Relaxed point defects in Nb5N6 (P63/mcm)

Each is one defect in a periodic cell, named by the atoms that it adds and removes. Nearby atoms may have rearranged, and its site needn't be the most stable one. Unless it was free, the lattice is the bulk crystal's, which may come from another functional.

One Nb vacancy (N48Nb39), relaxed in r2SCAN:
87
Lattice="0 0 10.4047 10.4206 0 0 -5.2103 9.0245 0" pbc="T T T"
Nb 2.341 1.657 0
Nb 8.08 1.657 0
Nb 5.21 2.909 0
Nb 0 5.711 0
Nb 5.21 6.016 0
Nb -2.519 7.57 0
Nb 2.519 7.57 0
N 3.406 0.001 1.267
N 8.635 0.021 1.258
N 0.909 1.522 1.323
N 6.113 1.562 1.267
N 3.48 2.955 1.258
N 8.679 2.964 1.323
N 0.832 4.538 1.323
N 6.013 4.508 1.263
N -1.694 6.049 1.258
N 3.503 6.075 1.263
N -4.306 7.466 1.263
N 0.901 7.462 1.267
Nb 6.897 0.016 2.602
Nb -0.828 1.464 2.592
Nb 4.353 1.453 2.602
Nb 1.751 3.063 2.592
Nb 6.945 3.051 2.622
Nb -0.923 4.497 2.592
Nb 4.29 4.514 2.605
Nb 1.775 5.997 2.622
Nb 6.972 5.97 2.605
Nb -0.829 7.556 2.602
Nb 4.37 7.565 2.605
Nb -3.509 9.002 2.622
N 8.644 0.002 3.938
N 0.894 1.536 3.931
N 6.086 1.537 3.941
N 3.492 2.972 3.938
N 8.698 2.97 3.931
N 0.828 4.519 3.931
N 6.028 4.518 3.941
N -1.715 6.05 3.938
N 3.504 6.058 3.941
N 0.893 7.497 3.941
N 6.099 7.474 3.941
N -1.769 9.015 3.941
Nb 2.594 1.51 5.202
Nb 7.826 1.51 5.202
Nb 0 3.008 5.202
Nb 5.21 2.997 5.202
Nb 0 6.004 5.202
Nb 5.21 6.016 5.202
Nb -2.596 7.526 5.202
Nb 2.596 7.526 5.202
N 1.777 0.002 6.467
N 4.334 1.537 6.463
N 9.526 1.536 6.474
N 1.722 2.97 6.474
N 6.929 2.972 6.467
N -0.828 4.519 6.474
N 4.393 4.518 6.464
N 1.715 6.05 6.467
N 6.917 6.058 6.464
N -0.893 7.497 6.463
N 4.321 7.474 6.464
N 1.769 9.015 6.463
Nb 3.524 0.016 7.803
Nb 0.828 1.464 7.813
Nb 6.068 1.453 7.803
Nb -1.751 3.063 7.813
Nb 3.476 3.051 7.783
Nb 0.923 4.497 7.813
Nb 6.131 4.514 7.8
Nb -1.775 5.997 7.783
Nb 3.449 5.97 7.8
Nb 0.829 7.556 7.803
Nb 6.051 7.565 7.8
Nb 3.509 9.002 7.783
N 1.786 0.021 9.147
N 7.014 0.001 9.138
N 9.511 1.522 9.082
N 4.308 1.562 9.138
N 1.741 2.964 9.082
N 6.941 2.955 9.147
N -0.832 4.538 9.082
N 4.407 4.508 9.142
N 1.694 6.049 9.147
N -3.503 6.075 9.142
N -0.901 7.462 9.138
N 4.306 7.466 9.142

One N vacancy (N47Nb40), relaxed in r2SCAN:
87
Lattice="0 0 10.4047 10.4206 0 0 -5.2103 9.0245 0" pbc="T T T"
Nb 7.839 1.517 0.01
Nb 5.202 3.005 0.025
Nb -0.009 6.019 0.025
Nb 2.629 7.507 0.01
N 3.444 0 1.26
N 8.642 0 1.274
N 0.89 1.542 1.26
N 6.102 1.543 1.27
N -1.717 2.978 1.281
N 3.494 2.961 1.262
N 0.83 4.509 1.269
N 6.04 4.516 1.269
N 3.494 6.046 1.281
N -1.716 6.063 1.262
N -4.32 7.482 1.26
N 0.892 7.481 1.27
Nb 1.69 0 2.586
Nb 6.9 0 2.604
Nb 4.369 1.462 2.593
Nb 9.573 1.464 2.608
Nb 1.768 3.045 2.596
Nb 6.967 3.055 2.608
Nb -0.911 4.51 2.597
Nb 4.299 4.514 2.597
Nb -3.443 5.979 2.596
Nb 1.757 5.969 2.608
Nb -0.841 7.562 2.593
Nb 4.363 7.561 2.608
N 3.444 0 3.891
N 8.633 0 3.942
N 0.891 1.54 3.939
N 6.097 1.546 3.938
N 3.5 2.946 3.919
N -1.718 2.975 3.94
N 0.812 4.509 3.936
N 6.022 4.516 3.936
N 3.492 6.049 3.94
N -1.711 6.078 3.919
N -4.32 7.484 3.939
N 0.886 7.479 3.938
Nb 2.603 1.406 5.246
Nb 7.823 1.521 5.214
Nb 0.027 2.992 5.202
Nb 5.149 2.98 5.196
Nb -0.061 6.045 5.196
Nb 5.237 6.032 5.202
Nb 2.613 7.504 5.214
Nb -2.608 7.619 5.246
N 7.001 0 6.476
N 4.341 1.539 6.477
N 9.528 1.539 6.473
N 1.692 2.952 6.488
N 6.916 2.965 6.473
N -0.824 4.515 6.467
N 4.386 4.509 6.467
N 1.706 6.059 6.473
N 6.902 6.072 6.488
N -0.87 7.486 6.477
N 4.318 7.485 6.473
Nb 3.546 0 7.745
Nb 8.734 0 7.806
Nb 0.818 1.498 7.845
Nb 6.065 1.463 7.815
Nb 3.448 3.048 7.799
Nb 8.65 3.054 7.806
Nb 0.914 4.525 7.804
Nb 6.125 4.5 7.804
Nb -1.763 5.977 7.799
Nb 3.44 5.97 7.806
Nb 6.029 7.526 7.845
Nb 0.854 7.561 7.815
N 1.768 0 9.049
N 7.004 0 9.146
N 4.315 1.548 9.136
N 9.505 1.532 9.142
N 1.721 2.993 9.143
N 6.926 2.965 9.146
N -0.824 4.518 9.137
N 4.386 4.507 9.137
N 6.931 6.031 9.143
N 1.715 6.059 9.146
N -0.895 7.477 9.136
N 4.294 7.493 9.142
Nb 2.6 1.471 10.357
Nb 0 3.002 10.395
Nb 5.21 6.023 10.395
Nb -2.61 7.553 10.357
